Relaxed structures: Pnma MgB4(001) on Pnma SnS(100)

3 cells of MgB4(001) on 4 of SnS(100), with [010] along [001]; the film is strained by +1.1% and −3.4% in the plane and +1.9% along its normal. The learned potential PET-MAD placed the film on the substrate, for up to three pairs of terminations. DFT then relaxed up to 6 Å on each side of the interface, with the rest of the substrate held and the rest of the film rigid, and the same atoms of each slab alone.

The interface (144 B, 36 Mg, 32 S and 32 Sn atoms), relaxed in r2SCAN+rVV10:
244
Lattice="0 4.4259 0 -15.8489 0 0 0 0 57.6" pbc="T T F"
Sn -12.882 3.968 7.231
Sn -8.92 3.968 7.231
Sn -4.958 3.968 7.231
Sn -0.996 3.968 7.231
S -14.863 2.235 7.595
S -10.901 2.235 7.595
S -6.939 2.235 7.595
S -2.977 2.235 7.595
S -12.884 0.009 9.795
S -8.922 0.009 9.795
S -4.96 0.009 9.795
S -0.998 0.009 9.795
Sn -14.868 1.739 10.143
Sn -10.906 1.739 10.143
Sn -6.944 1.739 10.143
Sn -2.982 1.739 10.143
Sn -12.877 2.769 12.842
Sn -8.915 2.769 12.842
Sn -4.953 2.769 12.842
Sn -0.991 2.769 12.842
S -14.858 0.069 13.188
S -10.896 0.069 13.188
S -6.934 0.069 13.188
S -2.972 0.069 13.188
S -12.877 2.282 15.432
S -8.915 2.282 15.432
S -4.953 2.282 15.432
S -0.991 2.282 15.432
Sn -14.858 0.557 15.778
Sn -10.896 0.557 15.778
Sn -6.934 0.557 15.778
Sn -2.972 0.557 15.778
Sn -12.877 3.869 18.423
Sn -8.915 3.869 18.423
Sn -4.953 3.869 18.423
Sn -0.991 3.869 18.423
S -14.858 2.144 18.77
S -10.896 2.144 18.77
S -6.934 2.144 18.77
S -2.972 2.144 18.77
S -12.877 4.356 21.014
S -8.915 4.356 21.014
S -4.953 4.356 21.014
S -0.991 4.356 21.014
Sn -14.858 1.656 21.36
Sn -10.896 1.656 21.36
Sn -6.934 1.656 21.36
Sn -2.972 1.656 21.36
Sn -4.865 2.851 23.92
Sn -1.116 2.902 23.993
S -3.005 0.181 24.072
Sn -8.88 2.721 24.15
Sn -13.012 2.857 24.095
S -6.995 0.103 24.392
S -10.922 0.076 24.515
S -14.904 0.181 24.468
S -4.949 2.548 26.519
S -13.037 2.344 26.731
S -1 2.592 26.71
S -8.86 2.15 26.77
Sn -6.49 0.506 26.866
Sn -11.021 0.712 26.937
Sn -15.325 0.453 27.043
Sn -2.9 0.331 27.397
B -11.289 0.294 29.157
B -6.292 0.297 29.196
Mg -8.076 2.607 29.204
Mg -12.951 2.736 29.21
B -4.508 0.298 29.341
B -15.238 0.325 29.386
B -1.148 0.333 29.357
Mg -2.51 2.539 29.431
B -9.564 0.291 29.473
B -10.632 1.687 29.839
B -5.581 1.688 29.812
B -10.605 3.335 29.822
B -5.578 3.34 29.81
B -0.32 1.708 29.939
B -0.325 3.382 29.939
B -14.678 1.191 30.837
B -14.668 3.911 30.846
B -4.201 1.153 30.889
B -4.202 3.881 30.891
B -9.357 1.156 30.996
B -9.369 3.876 31.01
Mg -7.116 0.335 31.388
Mg -12.36 0.48 31.357
Mg -1.98 0.32 31.476
B -15.67 2.544 31.489
B -13.885 2.548 31.52
B -10.445 2.51 31.488
B -5.228 2.517 31.455
B -3.437 2.518 31.597
B -8.616 2.517 31.657
B -11.298 2.521 32.986
B -6.038 2.522 32.977
B -0.725 2.529 32.978
Mg -15.051 0.322 33.119
B -13.083 2.53 33.078
B -7.813 2.521 33.144
B -2.538 2.523 33.093
Mg -9.786 0.327 33.192
Mg -4.545 0.327 33.154
B -12.056 1.163 33.677
B -6.775 1.159 33.687
B -1.482 1.164 33.676
B -12.056 3.892 33.658
B -6.774 3.891 33.679
B -1.484 3.89 33.674
B -13.464 1.681 34.68
B -8.181 1.681 34.68
B -2.898 1.681 34.68
B -13.459 3.374 34.681
B -8.175 3.374 34.681
B -2.893 3.374 34.681
B -12.41 0.303 35.246
B -7.127 0.303 35.246
B -1.844 0.303 35.246
Mg -15.726 2.548 35.194
Mg -10.444 2.548 35.194
Mg -5.161 2.548 35.194
B -14.206 0.309 35.373
B -8.923 0.309 35.373
B -3.64 0.309 35.373
B -11.565 0.309 36.75
B -6.282 0.309 36.75
B -0.999 0.309 36.75
B -15.051 0.302 36.876
B -9.768 0.302 36.876
B -4.485 0.302 36.876
Mg -13.084 2.545 36.927
Mg -7.801 2.545 36.927
Mg -2.518 2.545 36.927
B -10.824 1.68 37.444
B -5.541 1.68 37.444
B -0.258 1.68 37.444
B -10.819 3.374 37.444
B -5.536 3.374 37.444
B -0.253 3.374 37.444
B -14.69 1.167 38.448
B -9.407 1.167 38.448
B -4.124 1.167 38.448
B -14.699 3.899 38.448
B -9.416 3.899 38.448
B -4.133 3.899 38.448
Mg -12.436 0.316 38.963
Mg -7.153 0.316 38.963
Mg -1.87 0.316 38.963
B -15.745 2.544 39.016
B -10.462 2.544 39.016
B -5.179 2.544 39.016
B -13.949 2.537 39.142
B -8.666 2.537 39.142
B -3.383 2.537 39.142
B -11.308 2.535 40.519
B -6.025 2.535 40.519
B -0.742 2.535 40.519
B -13.104 2.546 40.646
B -7.821 2.546 40.646
B -2.538 2.546 40.646
Mg -15.075 0.306 40.697
Mg -9.792 0.306 40.697
Mg -4.509 0.306 40.697
B -12.05 1.167 41.211
B -6.767 1.167 41.211
B -1.484 1.167 41.211
B -12.057 3.898 41.211
B -6.774 3.898 41.211
B -1.491 3.898 41.211
B -13.464 1.681 42.218
B -8.181 1.681 42.218
B -2.898 1.681 42.218
B -13.459 3.374 42.218
B -8.175 3.374 42.218
B -2.893 3.374 42.218
Mg -15.726 2.548 42.732
Mg -10.444 2.548 42.732
Mg -5.161 2.548 42.732
B -12.41 0.303 42.783
B -7.127 0.303 42.783
B -1.844 0.303 42.783
B -14.206 0.309 42.91
B -8.923 0.309 42.91
B -3.64 0.309 42.91
B -11.565 0.309 44.287
B -6.282 0.309 44.287
B -0.999 0.309 44.287
B -15.051 0.302 44.413
B -9.768 0.302 44.413
B -4.485 0.302 44.413
Mg -13.084 2.545 44.464
Mg -7.801 2.545 44.464
Mg -2.518 2.545 44.464
B -10.824 1.68 44.981
B -5.541 1.68 44.981
B -0.258 1.68 44.981
B -10.819 3.374 44.981
B -5.536 3.374 44.981
B -0.253 3.374 44.981
B -14.696 1.16 45.985
B -9.413 1.16 45.985
B -4.13 1.16 45.985
B -14.695 3.891 45.987
B -9.412 3.891 45.987
B -4.129 3.891 45.987
Mg -12.425 0.332 46.493
Mg -7.142 0.332 46.493
Mg -1.859 0.332 46.493
B -15.743 2.523 46.561
B -10.46 2.523 46.561
B -5.177 2.523 46.561
B -13.949 2.525 46.69
B -8.666 2.525 46.69
B -3.384 2.525 46.69
B -11.29 2.524 48.082
B -6.006 2.524 48.082
B -0.724 2.524 48.082
Mg -15.072 0.315 48.224
Mg -9.79 0.315 48.224
Mg -4.507 0.315 48.224
B -13.09 2.522 48.168
B -7.807 2.522 48.168
B -2.524 2.522 48.168
B -12.052 1.168 48.758
B -6.769 1.168 48.758
B -1.486 1.168 48.758
B -12.055 3.881 48.756
B -6.772 3.881 48.756
B -1.489 3.881 48.756
B -13.484 1.699 49.813
B -8.201 1.699 49.813
B -2.918 1.699 49.813
B -13.484 3.351 49.809
B -8.201 3.351 49.809
B -2.918 3.351 49.809
B -12.614 0.31 50.121
B -7.331 0.31 50.121
B -2.048 0.31 50.121
B -14.318 0.31 50.387
B -9.035 0.31 50.387
B -3.752 0.31 50.387
Mg -15.681 2.531 50.384
Mg -10.398 2.531 50.384
Mg -5.115 2.531 50.384

The strained slab of Pnma MgB4(001) alone (144 B and 36 Mg atoms), relaxed in r2SCAN+rVV10:
180
Lattice="0 4.4259 0 -15.8489 0 0 0 0 34.56" pbc="T T F"
B -11.65 0.324 6.721
B -6.367 0.324 6.721
B -1.084 0.324 6.721
Mg -13.07 2.537 6.726
Mg -7.787 2.54 6.726
Mg -2.504 2.539 6.726
B -15.264 0.324 6.974
B -9.981 0.324 6.974
B -4.698 0.324 6.974
B -10.868 1.714 7.307
B -5.586 1.714 7.307
B -0.303 1.714 7.307
B -10.869 3.36 7.307
B -5.585 3.359 7.307
B -0.302 3.36 7.307
B -14.71 1.175 8.375
B -9.428 1.175 8.375
B -4.144 1.176 8.375
B -14.711 3.899 8.378
B -9.428 3.899 8.378
B -4.145 3.9 8.378
Mg -12.463 0.324 8.879
Mg -7.18 0.328 8.879
Mg -1.898 0.327 8.879
B -15.714 2.537 8.963
B -13.934 2.537 9.031
B -10.431 2.537 8.963
B -8.651 2.537 9.031
B -5.148 2.537 8.963
B -3.368 2.537 9.031
B -11.306 2.537 10.445
B -6.024 2.537 10.445
B -0.741 2.537 10.445
B -13.098 2.536 10.549
B -7.815 2.536 10.549
B -2.532 2.536 10.549
Mg -15.095 0.342 10.615
Mg -9.812 0.341 10.615
Mg -4.529 0.341 10.615
B -12.068 1.173 11.131
B -6.785 1.173 11.131
B -1.502 1.173 11.131
B -12.066 3.903 11.128
B -6.783 3.903 11.128
B -1.5 3.903 11.128
B -13.477 1.693 12.131
B -8.194 1.693 12.131
B -2.911 1.693 12.131
B -13.472 3.386 12.132
B -8.189 3.386 12.132
B -2.906 3.386 12.132
Mg -15.74 2.561 12.646
Mg -10.457 2.561 12.646
Mg -5.174 2.561 12.646
B -12.423 0.316 12.697
B -7.14 0.316 12.697
B -1.857 0.316 12.697
B -14.22 0.322 12.824
B -8.937 0.322 12.824
B -3.654 0.322 12.824
B -11.579 0.322 14.201
B -6.296 0.322 14.201
B -1.013 0.322 14.201
B -15.065 0.315 14.327
B -9.782 0.315 14.327
B -4.499 0.315 14.327
Mg -13.098 2.558 14.378
Mg -7.815 2.558 14.378
Mg -2.532 2.558 14.378
B -10.837 1.693 14.895
B -5.554 1.693 14.895
B -0.271 1.693 14.895
B -10.833 3.387 14.895
B -5.55 3.387 14.895
B -0.267 3.387 14.895
B -14.704 1.18 15.899
B -9.421 1.18 15.899
B -4.138 1.18 15.899
B -14.712 3.912 15.899
B -9.429 3.912 15.899
B -4.147 3.912 15.899
Mg -12.45 0.329 16.414
Mg -7.167 0.329 16.414
Mg -1.884 0.329 16.414
B -15.758 2.556 16.467
B -10.475 2.556 16.467
B -5.192 2.556 16.467
B -13.963 2.55 16.593
B -8.68 2.55 16.593
B -3.397 2.55 16.593
B -11.321 2.548 17.97
B -6.038 2.548 17.97
B -0.755 2.548 17.97
Mg -15.089 0.319 18.148
Mg -9.806 0.319 18.148
Mg -4.523 0.319 18.148
B -13.117 2.558 18.097
B -7.835 2.558 18.097
B -2.552 2.558 18.097
B -12.063 1.179 18.662
B -6.78 1.179 18.662
B -1.497 1.179 18.662
B -12.071 3.911 18.662
B -6.788 3.911 18.662
B -1.505 3.911 18.662
B -13.477 1.693 19.669
B -8.194 1.693 19.669
B -2.911 1.693 19.669
B -13.472 3.386 19.669
B -8.189 3.386 19.669
B -2.906 3.386 19.669
B -12.423 0.316 20.234
B -7.14 0.316 20.234
B -1.857 0.316 20.234
Mg -15.74 2.561 20.183
Mg -10.457 2.561 20.183
Mg -5.174 2.561 20.183
B -14.22 0.322 20.361
B -8.937 0.322 20.361
B -3.654 0.322 20.361
B -11.579 0.322 21.738
B -6.296 0.322 21.738
B -1.013 0.322 21.738
B -15.065 0.315 21.864
B -9.782 0.315 21.864
B -4.499 0.315 21.864
Mg -13.098 2.558 21.915
Mg -7.815 2.558 21.915
Mg -2.532 2.558 21.915
B -10.837 1.693 22.432
B -5.554 1.693 22.432
B -0.271 1.693 22.432
B -10.833 3.387 22.432
B -5.55 3.387 22.432
B -0.267 3.387 22.432
B -14.71 1.173 23.436
B -9.427 1.173 23.436
B -4.144 1.173 23.436
B -14.708 3.904 23.438
B -9.425 3.904 23.438
B -4.142 3.904 23.438
Mg -12.439 0.345 23.944
Mg -7.156 0.345 23.944
Mg -1.873 0.345 23.944
B -15.757 2.536 24.012
B -10.474 2.536 24.012
B -5.191 2.536 24.012
B -13.963 2.538 24.141
B -8.68 2.538 24.141
B -3.397 2.538 24.141
B -11.303 2.537 25.533
B -6.02 2.537 25.533
B -0.737 2.537 25.533
B -13.104 2.535 25.619
B -7.821 2.535 25.619
B -2.538 2.535 25.619
Mg -15.086 0.328 25.675
Mg -9.803 0.328 25.675
Mg -4.52 0.328 25.675
B -12.066 1.181 26.209
B -6.783 1.181 26.209
B -1.5 1.181 26.209
B -12.068 3.893 26.207
B -6.785 3.893 26.207
B -1.502 3.893 26.207
B -13.497 1.712 27.264
B -8.214 1.712 27.264
B -2.932 1.712 27.264
B -13.497 3.364 27.26
B -8.214 3.364 27.26
B -2.932 3.364 27.26
B -12.628 0.323 27.572
B -7.345 0.323 27.572
B -2.062 0.323 27.572
B -14.332 0.323 27.838
B -9.049 0.323 27.838
B -3.766 0.323 27.838
Mg -15.695 2.544 27.835
Mg -10.412 2.544 27.835
Mg -5.129 2.544 27.835

The interface (144 B, 36 Mg, 32 S and 32 Sn atoms), relaxed in r2SCAN+rVV10:
244
Lattice="0 4.4259 0 -15.8489 0 0 0 0 57.6" pbc="T T F"
Sn -12.882 3.968 7.098
Sn -8.92 3.968 7.098
Sn -4.958 3.968 7.098
Sn -0.996 3.968 7.098
S -14.863 2.235 7.462
S -10.901 2.235 7.462
S -6.939 2.235 7.462
S -2.977 2.235 7.462
S -12.884 0.009 9.662
S -8.922 0.009 9.662
S -4.96 0.009 9.662
S -0.998 0.009 9.662
Sn -14.868 1.739 10.01
Sn -10.906 1.739 10.01
Sn -6.944 1.739 10.01
Sn -2.982 1.739 10.01
Sn -12.877 2.769 12.709
Sn -8.915 2.769 12.709
Sn -4.953 2.769 12.709
Sn -0.991 2.769 12.709
S -14.858 0.069 13.055
S -10.896 0.069 13.055
S -6.934 0.069 13.055
S -2.972 0.069 13.055
S -12.877 2.282 15.299
S -8.915 2.282 15.299
S -4.953 2.282 15.299
S -0.991 2.282 15.299
Sn -14.858 0.557 15.645
Sn -10.896 0.557 15.645
Sn -6.934 0.557 15.645
Sn -2.972 0.557 15.645
Sn -12.877 3.869 18.29
Sn -8.915 3.869 18.29
Sn -4.953 3.869 18.29
Sn -0.991 3.869 18.29
S -14.858 2.144 18.637
S -10.896 2.144 18.637
S -6.934 2.144 18.637
S -2.972 2.144 18.637
S -12.877 4.356 20.881
S -8.915 4.356 20.881
S -4.953 4.356 20.881
S -0.991 4.356 20.881
Sn -14.858 1.656 21.227
Sn -10.896 1.656 21.227
Sn -6.934 1.656 21.227
Sn -2.972 1.656 21.227
Sn -0.992 2.756 23.731
Sn -12.83 2.787 23.764
Sn -4.93 2.845 24.002
Sn -8.918 2.919 24.047
S -14.85 0.028 24.121
S -6.888 0.068 24.328
S -2.888 0.096 24.3
S -10.953 0.157 24.346
S -13.058 2.282 26.325
S -0.813 2.278 26.287
Sn -14.857 0.449 26.704
S -4.417 2.41 26.694
S -9.404 2.579 26.741
Sn -2.619 0.577 26.887
Sn -11.156 0.708 26.988
Sn -6.903 1.046 27.213
B -1.677 4.384 29.038
B -1.65 2.695 29.148
B -12.332 4.384 29.12
B -12.289 2.738 29.183
Mg -4.332 2.873 29.234
B -6.926 4.16 29.198
B -6.898 2.499 29.255
Mg -9.287 2.96 29.275
Mg -14.828 3.162 29.295
B -0.713 1.33 29.57
B -5.995 1.136 29.71
B -13.091 1.344 29.697
B -11.343 1.418 29.652
B -7.764 1.132 29.779
B -2.467 1.349 29.754
B -15.682 1.211 31.061
B -10.392 1.249 31.081
B -5.086 1.201 31.145
B -13.911 1.21 31.221
B -8.635 1.21 31.244
B -3.33 1.247 31.245
Mg -11.895 3.526 31.309
Mg -1.42 3.534 31.283
Mg -6.585 3.511 31.361
B -14.945 2.579 31.779
B -9.633 2.606 31.792
B -4.355 2.593 31.824
B -14.937 4.265 31.75
B -9.657 4.287 31.776
B -4.317 4.273 31.802
B -13.551 0.366 32.795
B -8.28 0.384 32.818
B -2.953 0.38 32.824
B -13.556 2.063 32.801
B -8.269 2.084 32.814
B -2.967 2.079 32.828
Mg -11.266 1.284 33.307
Mg -5.977 1.276 33.325
Mg -0.674 1.279 33.295
B -14.592 3.432 33.366
B -9.312 3.446 33.381
B -3.996 3.443 33.396
B -12.799 3.429 33.506
B -7.519 3.447 33.519
B -2.211 3.438 33.522
B -15.428 3.435 34.884
B -10.145 3.435 34.884
B -4.862 3.435 34.884
B -11.941 3.445 35.011
B -6.658 3.445 35.011
B -1.375 3.445 35.011
Mg -13.913 1.206 35.062
Mg -8.63 1.206 35.062
Mg -3.347 1.206 35.062
B -10.895 0.372 35.576
B -5.612 0.372 35.576
B -0.329 0.372 35.576
B -10.887 2.066 35.576
B -5.604 2.066 35.576
B -0.321 2.066 35.576
B -12.301 2.58 36.583
B -7.018 2.58 36.583
B -1.735 2.58 36.583
B -12.296 4.274 36.583
B -7.013 4.274 36.583
B -1.73 4.274 36.583
B -11.247 1.202 37.148
B -5.964 1.202 37.148
B -0.681 1.202 37.148
Mg -14.564 3.448 37.097
Mg -9.281 3.448 37.097
Mg -3.998 3.448 37.097
B -13.044 1.209 37.275
B -7.761 1.209 37.275
B -2.478 1.209 37.275
B -15.686 1.209 38.652
B -10.403 1.209 38.652
B -5.12 1.209 38.652
B -13.889 1.202 38.778
B -8.606 1.202 38.778
B -3.323 1.202 38.778
Mg -11.922 3.445 38.829
Mg -6.639 3.445 38.829
Mg -1.356 3.445 38.829
B -14.944 2.58 39.346
B -9.661 2.58 39.346
B -4.378 2.58 39.346
B -14.94 4.274 39.346
B -9.657 4.274 39.346
B -4.374 4.274 39.346
B -13.536 0.373 40.351
B -8.253 0.373 40.351
B -2.97 0.373 40.351
B -13.528 2.067 40.35
B -8.245 2.067 40.35
B -2.962 2.067 40.35
Mg -11.274 1.216 40.866
Mg -5.991 1.216 40.866
Mg -0.708 1.216 40.866
B -14.582 3.443 40.918
B -9.299 3.443 40.918
B -4.016 3.443 40.918
B -12.787 3.437 41.044
B -7.504 3.437 41.044
B -2.221 3.437 41.044
B -15.428 3.435 42.422
B -10.145 3.435 42.422
B -4.862 3.435 42.422
B -11.941 3.445 42.548
B -6.658 3.445 42.548
B -1.375 3.445 42.548
Mg -13.913 1.206 42.599
Mg -8.63 1.206 42.599
Mg -3.347 1.206 42.599
B -10.895 0.372 43.113
B -5.612 0.372 43.113
B -0.329 0.372 43.113
B -10.887 2.066 43.113
B -5.604 2.066 43.113
B -0.321 2.066 43.113
B -12.301 2.58 44.12
B -7.018 2.58 44.12
B -1.735 2.58 44.12
B -12.296 4.274 44.121
B -7.013 4.274 44.121
B -1.73 4.274 44.121
Mg -14.564 3.448 44.634
Mg -9.281 3.448 44.634
Mg -3.998 3.448 44.634
B -11.247 1.202 44.686
B -5.964 1.202 44.686
B -0.681 1.202 44.686
B -13.044 1.209 44.813
B -7.761 1.209 44.813
B -2.478 1.209 44.813
B -15.67 1.205 46.175
B -10.387 1.205 46.175
B -5.104 1.205 46.175
B -13.886 1.207 46.32
B -8.603 1.207 46.32
B -3.32 1.207 46.32
Mg -11.941 3.423 46.384
Mg -6.658 3.423 46.384
Mg -1.375 3.423 46.384
B -14.938 2.575 46.898
B -9.655 2.575 46.898
B -4.372 2.575 46.898
B -14.937 4.265 46.9
B -9.655 4.265 46.9
B -4.372 4.265 46.9
B -13.547 0.361 47.907
B -8.264 0.361 47.907
B -2.981 0.361 47.907
B -13.548 2.052 47.908
B -8.265 2.052 47.908
B -2.982 2.052 47.908
Mg -11.286 1.215 48.32
Mg -6.003 1.215 48.32
Mg -0.72 1.215 48.32
B -14.556 3.42 48.49
B -9.273 3.42 48.49
B -3.99 3.42 48.49
B -12.789 3.42 48.617
B -7.506 3.42 48.617
B -2.223 3.42 48.617
B -15.394 3.42 50.013
B -11.826 3.416 50.008
B -10.111 3.42 50.013
B -6.543 3.416 50.008
B -4.828 3.42 50.013
B -1.26 3.416 50.008
Mg -13.821 1.209 50.228
Mg -8.538 1.209 50.228
Mg -3.255 1.209 50.228
B -10.93 0.409 50.5
B -5.647 0.409 50.5
B -0.364 0.409 50.5
B -10.933 2.002 50.502
B -5.65 2.002 50.502
B -0.367 2.002 50.502

The strained slab of Pnma MgB4(001) alone (144 B and 36 Mg atoms), relaxed in r2SCAN+rVV10:
180
Lattice="0 4.4259 0 -15.8489 0 0 0 0 34.56" pbc="T T F"
B -12.359 2.625 6.704
B -7.076 2.625 6.704
B -1.793 2.625 6.704
B -12.351 4.235 6.703
B -7.068 4.235 6.703
B -1.785 4.235 6.703
Mg -14.627 3.442 6.807
Mg -9.344 3.442 6.807
Mg -4.061 3.442 6.807
B -13.21 1.218 6.996
B -7.927 1.218 6.996
B -2.644 1.218 6.996
B -11.489 1.215 7.232
B -6.206 1.215 7.232
B -0.923 1.215 7.232
B -15.702 1.22 8.563
B -13.947 1.22 8.638
B -10.419 1.22 8.563
B -8.664 1.22 8.638
B -5.136 1.22 8.563
B -3.381 1.22 8.638
Mg -11.852 3.434 8.802
Mg -6.569 3.434 8.802
Mg -1.286 3.434 8.802
B -14.92 2.593 9.229
B -9.637 2.593 9.229
B -4.354 2.593 9.229
B -14.92 4.273 9.231
B -9.637 4.273 9.231
B -4.354 4.273 9.231
B -13.535 0.37 10.225
B -8.252 0.37 10.225
B -2.969 0.37 10.225
B -13.536 2.069 10.226
B -8.253 2.069 10.226
B -2.97 2.069 10.226
Mg -11.263 1.226 10.767
Mg -5.98 1.226 10.767
Mg -0.697 1.226 10.767
B -14.564 3.431 10.814
B -9.281 3.431 10.814
B -3.998 3.431 10.814
B -12.787 3.433 10.944
B -7.504 3.433 10.944
B -2.221 3.433 10.944
B -15.418 3.425 12.317
B -10.135 3.425 12.317
B -4.852 3.425 12.317
B -11.932 3.435 12.443
B -6.649 3.435 12.443
B -1.366 3.435 12.443
Mg -13.903 1.195 12.494
Mg -8.62 1.195 12.494
Mg -3.337 1.195 12.494
B -10.885 0.362 13.008
B -5.602 0.362 13.008
B -0.319 0.362 13.008
B -10.877 2.056 13.008
B -5.595 2.056 13.008
B -0.312 2.056 13.008
B -12.291 2.57 14.015
B -7.008 2.57 14.015
B -1.726 2.57 14.015
B -12.286 4.263 14.015
B -7.003 4.263 14.015
B -1.72 4.263 14.015
Mg -14.554 3.438 14.529
Mg -9.271 3.438 14.529
Mg -3.988 3.438 14.529
B -11.237 1.192 14.58
B -5.954 1.192 14.58
B -0.671 1.192 14.58
B -13.034 1.199 14.707
B -7.751 1.199 14.707
B -2.468 1.199 14.707
B -15.676 1.199 16.084
B -10.393 1.199 16.084
B -5.11 1.199 16.084
B -13.879 1.192 16.21
B -8.596 1.192 16.21
B -3.313 1.192 16.21
Mg -11.912 3.434 16.262
Mg -6.629 3.434 16.262
Mg -1.346 3.434 16.262
B -14.935 2.57 16.778
B -9.652 2.57 16.778
B -4.369 2.57 16.778
B -14.93 4.264 16.779
B -9.647 4.264 16.779
B -4.364 4.264 16.779
B -13.527 0.363 17.783
B -8.244 0.363 17.783
B -2.961 0.363 17.783
B -13.518 2.057 17.783
B -8.235 2.057 17.783
B -2.952 2.057 17.783
Mg -11.264 1.206 18.298
Mg -5.981 1.206 18.298
Mg -0.698 1.206 18.298
B -14.573 3.433 18.35
B -9.29 3.433 18.35
B -4.007 3.433 18.35
B -12.777 3.427 18.477
B -7.494 3.427 18.477
B -2.211 3.427 18.477
B -15.418 3.425 19.854
B -10.135 3.425 19.854
B -4.852 3.425 19.854
Mg -13.903 1.195 20.031
Mg -8.62 1.195 20.031
Mg -3.337 1.195 20.031
B -11.932 3.435 19.98
B -6.649 3.435 19.98
B -1.366 3.435 19.98
B -10.885 0.362 20.546
B -5.602 0.362 20.546
B -0.319 0.362 20.546
B -10.877 2.056 20.545
B -5.595 2.056 20.545
B -0.312 2.056 20.545
B -12.291 2.57 21.552
B -7.008 2.57 21.552
B -1.726 2.57 21.552
B -12.286 4.263 21.553
B -7.003 4.263 21.553
B -1.72 4.263 21.553
B -11.237 1.192 22.118
B -5.954 1.192 22.118
B -0.671 1.192 22.118
Mg -14.554 3.438 22.067
Mg -9.271 3.438 22.067
Mg -3.988 3.438 22.067
B -13.034 1.199 22.245
B -7.751 1.199 22.245
B -2.468 1.199 22.245
B -15.66 1.195 23.608
B -10.377 1.195 23.608
B -5.094 1.195 23.608
B -13.876 1.197 23.753
B -8.593 1.197 23.753
B -3.31 1.197 23.753
Mg -11.931 3.413 23.817
Mg -6.648 3.413 23.817
Mg -1.365 3.413 23.817
B -14.928 2.564 24.33
B -9.646 2.564 24.33
B -4.362 2.564 24.33
B -14.928 4.255 24.332
B -9.645 4.255 24.332
B -4.362 4.255 24.332
B -13.538 0.351 25.339
B -8.255 0.351 25.339
B -2.972 0.351 25.339
B -13.538 2.042 25.34
B -8.255 2.042 25.34
B -2.972 2.042 25.34
Mg -11.276 1.205 25.752
Mg -5.993 1.205 25.752
Mg -0.71 1.205 25.752
B -14.546 3.409 25.922
B -9.264 3.409 25.922
B -3.981 3.409 25.922
B -12.779 3.41 26.049
B -7.496 3.41 26.049
B -2.213 3.41 26.049
B -15.384 3.41 27.446
B -11.816 3.406 27.44
B -10.101 3.41 27.446
B -6.533 3.406 27.44
B -4.818 3.41 27.446
B -1.25 3.406 27.44
Mg -13.812 1.199 27.661
Mg -8.529 1.199 27.661
Mg -3.246 1.199 27.661
B -10.921 0.399 27.932
B -5.638 0.399 27.932
B -0.355 0.399 27.932
B -10.923 1.991 27.934
B -5.64 1.991 27.934
B -0.357 1.991 27.934
